Relaxed surfaces of MgAl2C2 (P-3m1)

Miller indices refer to the conventional cell with roughly a = 3.3 Å, c = 5.8 Å. A slab's termination, or an adsorbate's site, needn't be the most stable one. Unless it was free, the lattice is the bulk crystal's, which may come from another functional.

A (0001) slab (6 Al, 6 C and 3 Mg atoms), relaxed in r2SCAN+rVV10:
15
Lattice="3.3366 0 0 -1.6683 2.8896 0 0 0 29.6138" pbc="T T F"
Al 0 1.926 7
C 1.668 0.963 7.434
Mg 0 0 9.008
C 0 1.926 10.573
Al 1.668 0.963 11.039
Al 0 1.926 12.779
C 1.668 0.963 13.249
Mg 0 0 14.807
C 0 1.926 16.365
Al 1.668 0.963 16.835
Al 0 1.926 18.575
C 1.668 0.963 19.041
Mg 0 0 20.606
C 0 1.926 22.18
Al 1.668 0.963 22.613

A (01-11) slab (12 Al, 12 C and 6 Mg atoms), relaxed in r2SCAN+rVV10:
30
Lattice="3.3366 0 0 -1.6683 6.3608 0 0 0 28.8243" pbc="T T F"
Al 1.669 3.695 7.169
C 0 4.612 7.63
Mg -0.001 0.151 7.737
C 1.669 1.841 7.983
Al 0.001 2.616 8.703
Al 0 5.073 9.604
C 1.668 5.908 10.31
Mg 1.669 1.332 10.496
C 0 3.122 10.634
Al 1.668 3.981 11.286
Al 1.668 6.352 12.274
C 1.668 0.848 12.945
Mg 0 2.639 13.085
C 1.669 4.419 13.245
Al 0 5.264 13.93
Al 1.668 1.299 14.895
C 0 2.144 15.579
Mg 1.668 3.925 15.74
C 0 5.716 15.88
Al 0 0.212 16.55
Al 0 2.582 17.538
C 1.668 3.442 18.191
Mg 0 5.232 18.328
C 0 0.656 18.514
Al 1.669 1.49 19.22
Al 1.668 3.947 20.121
C 0 4.723 20.842
Mg 0.001 0.052 21.088
C 1.668 1.952 21.194
Al -0.001 2.868 21.655

A (01-12) slab (24 Al, 24 C and 12 Mg atoms), relaxed in r2SCAN+rVV10:
60
Lattice="6.6733 0 0 0 8.0938 0 0 0 26.4584" pbc="T T F"
Mg 0 7.642 7.149
Al 0 5.036 7.296
Al 3.337 5.359 7.285
C 1.59 6.179 7.461
C 5.084 6.179 7.461
C 3.337 3.813 8.664
C 0 3.709 8.757
Mg 1.729 2.139 9.045
Mg 4.944 2.139 9.045
Al 1.67 4.76 9.106
Al 5.003 4.76 9.106
Al 1.753 7.39 9.094
Al 4.92 7.39 9.094
C 0 0.296 9.382
C 3.337 0.348 9.564
C 1.679 5.878 10.751
C 4.995 5.878 10.751
Al 0 6.871 11.032
Al 3.337 6.917 11.111
Al 0 1.37 11.151
Al 3.337 1.397 11.243
Mg 0 4.104 11.206
Mg 3.337 4.158 11.239
C 1.654 2.393 11.606
C 5.019 2.393 11.606
C 0 7.932 12.725
C 3.337 7.951 12.809
Al 1.651 0.868 13.123
Al 5.023 0.868 13.123
Mg 1.647 6.19 13.229
Mg 5.026 6.19 13.229
Al 1.651 3.418 13.335
Al 5.023 3.418 13.335
C 3.337 4.429 13.649
C 0 4.447 13.733
C 1.654 1.892 14.853
C 5.019 1.892 14.853
Mg 3.337 0.128 15.219
Al 3.337 2.888 15.215
Mg 0 0.182 15.253
Al 0 2.916 15.308
Al 3.337 5.462 15.348
Al 0 5.508 15.426
C 1.679 6.502 15.708
C 4.995 6.502 15.708
C 3.337 3.938 16.895
C 0 3.99 17.076
Mg 1.729 2.147 17.414
Mg 4.944 2.147 17.414
Al 1.753 4.99 17.364
Al 4.92 4.99 17.364
Al 1.67 7.619 17.353
Al 5.003 7.619 17.353
C 0 0.577 17.701
C 3.337 0.473 17.794
C 1.59 6.201 18.997
C 5.084 6.201 18.997
Al 3.337 7.021 19.174
Al 0 7.344 19.163
Mg 0 4.738 19.31

A (0001) slab (8 Al, 8 C and 4 Mg atoms), relaxed in r2SCAN+rVV10 with the first 6 atoms held:
20
Lattice="3.3366 0 0 -1.6683 2.8896 0 0 0 35.2804" pbc="T T F"
Mg 0 0 14.807
C 0 1.926 16.324
Al 1.668 0.963 16.787
Al 0 1.926 18.493
C 1.668 0.963 18.957
Mg 0 0 20.474
Al 0 1.926 7
C 1.668 0.963 7.434
Mg 0 0 9.008
C 0 1.926 10.573
Al 1.668 0.963 11.039
Al 0 1.926 12.779
C 1.668 0.963 13.249
C 0 1.926 22.032
Al 1.668 0.963 22.501
Al 0 1.926 24.242
C 1.668 0.963 24.707
Mg 0 0 26.272
C 0 1.926 27.846
Al 1.668 0.963 28.28
